Relaxed surfaces of La5CuAg4 (P4/mmm)

Miller indices refer to the conventional cell with roughly a = 3.8 Å, c = 19.3 Å. A slab's termination, or an adsorbate's site, needn't be the most stable one. Unless it was free, the lattice is the bulk crystal's, which may come from another functional.

A (110) slab (16 Ag, 4 Cu and 20 La atoms), relaxed in r2SCAN with the first 20 atoms held:
40
Lattice="5.3471 0 0 0 18.9171 0 0 0 23.6606" pbc="T T F"
La 0 0 10.494
Ag 2.674 1.922 10.494
La 0 3.854 10.494
Ag 2.674 5.774 10.494
La 0 7.741 10.494
Cu 2.674 9.459 10.494
La 0 11.177 10.494
Ag 2.674 13.143 10.494
La 0 15.063 10.494
Ag 2.674 16.995 10.494
La 2.674 0 13.167
Ag 0 1.922 13.167
La 2.674 3.854 13.167
Ag 0 5.774 13.167
La 2.674 7.741 13.167
Cu 0 9.459 13.167
La 2.674 11.177 13.167
Ag 0 13.143 13.167
La 2.674 15.063 13.167
Ag 0 16.995 13.167
La 2.674 0 7.803
La 2.674 3.832 7.821
La 2.674 15.085 7.821
La 2.674 7.705 7.896
La 2.674 11.212 7.896
Ag 0 1.922 8.009
Ag 0 5.761 8.023
Ag 0 13.156 8.023
Ag 0 16.995 8.009
Cu 0 9.459 8.111
Ag 2.674 5.761 15.638
Cu 2.674 9.459 15.55
Ag 2.674 13.156 15.638
Ag 2.674 1.922 15.651
Ag 2.674 16.995 15.651
La 0 3.832 15.839
La 0 7.705 15.765
La 0 11.212 15.765
La 0 15.085 15.839
La 0 0 15.858

A (105) slab (16 Ag, 4 Cu and 20 La atoms), relaxed in r2SCAN with the first 20 atoms held:
40
Lattice="3.781 0 0 0 26.7441 0 0 0 23.9088" pbc="T T F"
La 0 5.233 10.494
Ag 1.89 7.96 10.547
Cu 1.89 2.681 10.617
La 0 10.655 10.568
Ag 1.89 13.358 10.596
La 0 16.053 10.617
Ag 1.89 18.749 10.639
La 0 0.13 10.74
La 0 21.452 10.667
Ag 1.89 24.147 10.687
La 0 2.56 13.169
Ag 1.89 5.288 13.222
La 0 7.982 13.242
Cu 1.89 0.009 13.292
Ag 1.89 10.685 13.27
La 0 13.381 13.292
Ag 1.89 16.077 13.313
La 0 18.779 13.341
Ag 1.89 21.474 13.362
La 0 24.201 13.414
La 0 7.746 7.876
La 0 13.326 7.913
La 0 18.745 7.96
La 0 24.147 7.996
La 0 2.816 8.087
Ag 1.89 10.545 8.061
Ag 1.89 16.025 8.104
Ag 1.89 0.071 8.217
Ag 1.89 21.444 8.152
Cu 1.89 5.335 8.255
Ag 1.89 2.619 15.692
Cu 1.89 24.1 15.654
Ag 1.89 7.99 15.756
Ag 1.89 13.409 15.805
Ag 1.89 18.89 15.848
La 0 26.618 15.822
La 0 5.287 15.913
La 0 10.689 15.949
La 0 16.109 15.996
La 0 21.689 16.033

A (001) slab (4 Ag, 1 Cu and 5 La atoms), relaxed in r2SCAN with the first 4 atoms held:
10
Lattice="3.781 0 0 0 3.781 0 0 0 32.5908" pbc="T T F"
Ag 1.89 1.89 13.222
La 0 0 15.143
Ag 1.89 1.89 17.075
La 0 0 18.997
La 0 0 7.966
Cu 1.89 1.89 9.451
La 0 0 11.24
Ag 1.89 1.89 20.961
La 0 0 22.915
Ag 1.89 1.89 24.723

A (111) slab (32 Ag, 8 Cu and 40 La atoms), relaxed in r2SCAN with the first 30 atoms held:
80
Lattice="10.6942 0 0 2.6735 19.1051 0 0 0 26.2289" pbc="T T F"
La 5.347 14.167 11.252
La 10.694 14.167 11.252
Ag 2.674 16.08 11.522
Ag 8.021 16.08 11.522
La 5.347 17.983 11.791
La 10.694 17.983 11.791
Ag 5.347 0.781 12.06
Ag 10.694 0.781 12.06
La 2.674 2.693 12.33
La 8.021 2.693 12.33
Ag 5.347 4.595 12.599
Ag 10.694 4.595 12.599
La 2.674 6.542 12.874
La 8.021 6.542 12.874
Cu 5.347 8.243 13.114
Cu 10.694 8.243 13.114
La 2.674 9.944 13.355
La 8.021 9.944 13.355
Ag 5.347 11.891 13.63
Ag 10.694 11.891 13.63
La 2.674 13.793 13.899
La 8.021 13.793 13.899
Ag 5.347 15.705 14.169
Ag 10.694 15.705 14.169
La 2.674 17.609 14.438
La 8.021 17.609 14.438
Ag 2.674 0.407 14.707
Ag 8.021 0.407 14.707
La 5.347 2.319 14.977
La 10.694 2.319 14.977
Cu 10.694 9.494 8.333
La 2.766 10.489 8.28
La 7.926 10.487 8.283
Ag 10.694 12.324 8.607
Ag 5.346 12.489 8.628
La 2.655 14.525 8.568
La 8.036 14.522 8.565
Ag 5.346 16.382 9.061
Ag 10.692 16.417 9.059
La 2.684 18.35 9.126
La 8.004 18.345 9.127
Ag 2.676 1.143 9.61
Ag 8.014 1.12 9.611
La 10.687 3.04 9.673
La 5.349 3.061 9.675
Ag 2.678 4.926 10.143
Ag 8.012 4.933 10.139
La 10.694 6.932 10.076
La 5.344 6.964 10.205
Cu 2.658 8.675 10.589
Cu 8.031 8.673 10.593
Ag 2.668 12.33 10.826
Ag 8.023 12.329 10.826
La 5.343 10.264 10.928
La 10.695 10.281 10.966
La 5.346 6.205 15.263
La 10.698 6.222 15.301
Ag 2.679 4.157 15.402
Ag 8.018 4.157 15.403
Cu 2.689 7.812 15.64
Cu 8.01 7.813 15.636
La 10.698 9.522 16.024
Ag 2.669 11.561 16.086
Ag 8.029 11.553 16.09
La 5.347 9.554 16.153
La 5.354 13.446 16.556
La 10.692 13.425 16.554
Ag 2.671 15.343 16.619
Ag 8.027 15.366 16.618
La 5.336 17.242 17.103
La 10.71 17.247 17.102
Ag 5.349 0.069 17.17
Ag 10.695 0.104 17.168
Ag 10.695 3.998 17.601
Ag 5.347 4.163 17.622
La 2.692 1.961 17.661
La 8.006 1.964 17.664
La 2.582 5.997 17.949
La 8.116 5.999 17.946
Cu 5.348 6.992 17.896

A (215) slab (28 Ag, 7 Cu and 35 La atoms), relaxed in r2SCAN:
70
Lattice="8.4545 0 0 0 20.7204 0 0 0 25.0442" pbc="T T F"
La 1.939 18.752 7.848
La 6.997 2.276 7.896
La 3.628 6.497 7.96
La 5.318 14.512 8.015
Ag 4.394 0.183 8.114
Ag 1.045 4.388 8.146
La 0.327 10.939 8.052
Ag 6.164 8.612 8.207
Ag 7.828 16.659 8.179
Cu 2.872 12.645 8.634
La 3.294 2.735 9.338
La 6.679 19.244 9.256
Ag 0.721 0.534 9.405
La 8.403 6.93 9.377
La 1.575 14.955 9.42
Ag 5.795 4.76 9.505
La 5.009 11.116 9.523
Ag 4.085 17.077 9.525
Ag 2.377 8.988 9.583
Cu 7.379 13.008 9.637
Cu 4.292 13.882 10.655
Ag 0.929 17.972 10.67
Ag 5.994 1.442 10.752
Ag 2.649 5.646 10.806
Ag 7.757 9.825 10.817
La 3.379 20.006 11.019
La 0.038 3.483 11.074
La 5.124 7.69 11.11
La 6.765 15.726 11.133
La 1.694 11.906 11.318
Ag 5.908 18.607 12.349
La 8.443 20.689 12.447
Ag 2.54 2.049 12.517
La 5.073 4.14 12.522
Ag 7.605 6.23 12.528
La 6.752 12.617 12.522
Cu 0.845 14.5 12.522
La 3.393 16.382 12.522
La 1.702 8.31 12.598
Ag 4.237 10.393 12.695
La 8.452 17.093 13.726
La 5.021 0.589 13.934
La 3.38 13.274 13.911
La 1.653 4.797 13.97
La 6.766 8.994 14.025
Ag 7.496 2.633 14.239
Ag 2.388 19.174 14.227
Ag 4.151 6.838 14.292
Ag 0.762 11.028 14.374
Cu 5.854 15.118 14.389
Cu 2.766 15.991 15.408
Ag 4.35 3.519 15.539
Ag 6.06 11.922 15.519
La 5.136 17.883 15.521
Ag 7.768 20.012 15.461
Ag 0.969 7.745 15.64
La 0.116 14.045 15.624
La 1.742 1.349 15.667
La 6.851 5.545 15.706
La 3.467 9.755 15.788
Cu 7.274 16.354 16.41
Ag 3.981 20.387 16.837
Ag 0.646 3.891 16.898
Ag 5.751 8.096 16.93
Ag 2.317 12.341 16.865
La 4.828 14.488 17.029
La 1.364 18.061 16.992
La 6.517 1.782 17.085
La 3.149 6.003 17.148
La 8.206 10.248 17.196
